Relaxed structures: Sc3RuCoAl3Ga

The Ga and Al atoms of Sc3RuCoAl3Ga were arranged in different patterns on the sites that they share. All patterns used one cell of 18 atoms with 8 of these sites, and the atoms and the lattice relaxed.

Sc3RuCoAl3Ga (Pm), Pm order with 67% unlike pairs, relaxed in PBEsol (VASP):
{"group": "Pm", "cell": {"a": 7.284, "b": 6.376, "c": 7.305, "beta": 119.7}, "sites": [["Al", "1a", 0.3332, 0, 0.6658], ["Al", "1a", 0.3951, 0, 0.333], ["Al", "1a", 0.6609, 0, 0.0589], ["Al", "1b", 0.397, 0.5, 0.3356], ["Al", "1b", 0.6597, 0.5, 0.0583], ["Al", "1b", 0.9417, 0.5, 0.6027], ["Co", "1a", 0.0003, 0, 0.0048], ["Co", "1b", 0.999, 0.5, 0.9996], ["Ga", "1a", 0.9469, 0, 0.6106], ["Ga", "1b", 0.3345, 0.5, 0.6661], ["Ru", "2c", 0.6691, 0.2498, 0.335], ["Sc", "2c", 0.0406, 0.2506, 0.2999], ["Sc", "2c", 0.2536, 0.2508, 0.9553], ["Sc", "2c", 0.7026, 0.2498, 0.742]]}

Sc3RuCoAl3Ga (Pm), Pm order with 33% unlike pairs, relaxed in r2SCAN (VASP):
{"group": "Pm", "cell": {"a": 7.359, "b": 6.394, "c": 7.368, "beta": 119.76}, "sites": [["Al", "1a", 0.0581, 0, 0.6626], ["Al", "1a", 0.6669, 0, 0.3341], ["Al", "1b", 0.0624, 0.5, 0.6617], ["Al", "1b", 0.3371, 0.5, 0.4004], ["Al", "1b", 0.5985, 0.5, 0.9397], ["Al", "1b", 0.6678, 0.5, 0.335], ["Co", "1a", 0.0006, 0, 0.9948], ["Co", "1b", 0.9991, 0.5, 0.9992], ["Ga", "1a", 0.3357, 0, 0.3885], ["Ga", "1a", 0.6096, 0, 0.9498], ["Ru", "2c", 0.3346, 0.2479, 0.6675], ["Sc", "2c", 0.299, 0.2499, 0.0411], ["Sc", "2c", 0.7384, 0.249, 0.7021], ["Sc", "2c", 0.9601, 0.2489, 0.2564]]}

Sc3RuCoAl3Ga (Pm), Pm order with 33% unlike pairs, relaxed in PBEsol (VASP):
{"group": "Pm", "cell": {"a": 7.309, "b": 6.362, "c": 7.322, "beta": 119.75}, "sites": [["Al", "1a", 0.0577, 0, 0.6628], ["Al", "1a", 0.6666, 0, 0.3339], ["Al", "1b", 0.0619, 0.5, 0.6624], ["Al", "1b", 0.3364, 0.5, 0.3987], ["Al", "1b", 0.5999, 0.5, 0.9408], ["Al", "1b", 0.668, 0.5, 0.3353], ["Co", "1a", 0.0005, 0, 0.9951], ["Co", "1b", 0.999, 0.5, 0.9994], ["Ga", "1a", 0.335, 0, 0.3875], ["Ga", "1a", 0.6102, 0, 0.95], ["Ru", "2c", 0.3351, 0.2475, 0.6674], ["Sc", "2c", 0.2982, 0.2497, 0.0409], ["Sc", "2c", 0.7388, 0.2487, 0.7032], ["Sc", "2c", 0.9603, 0.2486, 0.2555]]}
